Relaxed surfaces of LaZnSbO (P4/nmm)

Miller indices refer to the conventional cell with roughly a = 4.2 Å, c = 9.5 Å. A slab's termination, or an adsorbate's site, needn't be the most stable one. Unless it was free, the lattice is the bulk crystal's, which may come from another functional.

A (102) slab (8 La, 8 O, 8 Sb and 8 Zn atoms), relaxed in r2SCAN+rVV10:
32
Lattice="4.2121 0 0 0 12.7058 0 0 0 26.6762" pbc="T T F"
Sb 3.159 0.152 7.999
O 3.159 9.121 8.04
Zn 3.159 2.788 8.186
Sb 1.053 4.175 8.75
La 1.053 9.999 8.682
La 3.159 6.942 8.814
Zn 1.053 1.295 9.229
O 1.053 7.795 9.497
Zn 3.159 0.096 10.743
O 3.159 6.467 11.094
Sb 3.159 10.15 11.42
La 3.159 4.168 11.777
La 1.053 7.32 11.896
Sb 1.053 1.344 11.977
O 1.053 5.044 12.579
Zn 1.053 11.43 12.556
O 3.159 3.611 14.097
Zn 3.159 9.931 14.12
Sb 3.159 7.311 14.699
La 3.159 1.335 14.781
La 1.053 4.488 14.899
Sb 1.053 11.211 15.256
O 1.053 2.188 15.582
Zn 1.053 8.559 15.933
O 3.159 0.86 17.179
Zn 3.159 7.36 17.447
La 1.053 1.714 17.862
Sb 3.159 4.48 17.926
La 3.159 11.362 17.994
Zn 1.053 5.867 18.49
O 1.053 12.24 18.636
Sb 1.053 8.503 18.677

A (103) slab (10 La, 10 O, 10 Sb and 10 Zn atoms), relaxed in r2SCAN+rVV10 with the first 14 atoms held:
40
Lattice="4.2121 0 0 0 15.816 0 0 0 28.3975" pbc="T T F"
Zn 1.053 0.336 12.886
O 3.159 8.244 12.886
Sb 1.053 3.041 12.978
La 3.159 5.866 13.229
La 1.053 8.94 13.81
Sb 3.159 11.764 14.061
O 1.053 6.561 14.153
Zn 3.159 14.469 14.153
O 3.159 4.879 15.419
Zn 1.053 12.787 15.419
Sb 1.053 15.492 15.511
La 3.159 2.501 15.762
La 1.053 5.574 16.343
Sb 3.159 8.399 16.594
O 3.159 15.064 8.083
La 3.159 12.836 8.326
Sb 3.159 2.762 8.821
La 1.053 15.806 8.934
O 1.053 13.347 9.117
Zn 3.159 5.305 9.412
Sb 1.053 6.535 10.226
Zn 1.053 3.647 10.311
O 3.159 11.57 10.275
La 3.159 9.183 10.767
La 1.053 12.296 11.385
Zn 3.159 2.115 11.507
Sb 3.159 15.149 11.518
O 1.053 9.935 11.554
O 1.053 3.153 16.639
Zn 3.159 11.089 16.786
O 3.159 1.487 17.929
Zn 1.053 9.409 18.127
Sb 1.053 12.133 18.059
La 3.159 14.996 18.305
La 1.053 2.222 18.794
O 1.053 15.734 19.087
Sb 3.159 4.855 19.272
Zn 3.159 7.777 19.276
Zn 1.053 6.173 20.065
Sb 1.053 8.698 20.71

A (101) slab (6 La, 6 O, 6 Sb and 6 Zn atoms), relaxed in r2SCAN+rVV10 with the first 8 atoms held:
24
Lattice="4.2121 0 0 0 10.4025 0 0 0 26.2049" pbc="T T F"
La 3.159 4.655 11.671
Zn 3.159 0.511 12.14
O 1.053 5.712 12.14
Sb 1.053 2.066 12.828
Sb 3.159 8.506 13.377
O 3.159 4.859 14.065
Zn 1.053 10.061 14.065
La 1.053 5.917 14.534
La 3.159 6.365 8.089
O 1.053 7.199 8.408
Zn 3.159 2.255 8.666
Sb 1.053 3.737 8.772
Sb 3.159 10.166 9.412
Zn 1.053 1.215 10.232
O 3.159 6.599 10.296
La 1.053 7.706 10.74
La 3.159 2.865 15.465
O 1.053 3.972 15.909
Zn 3.159 9.356 15.973
Sb 1.053 0.406 16.793
Sb 3.159 6.835 17.433
Zn 1.053 8.317 17.539
O 3.159 3.372 17.797
La 1.053 4.206 18.116
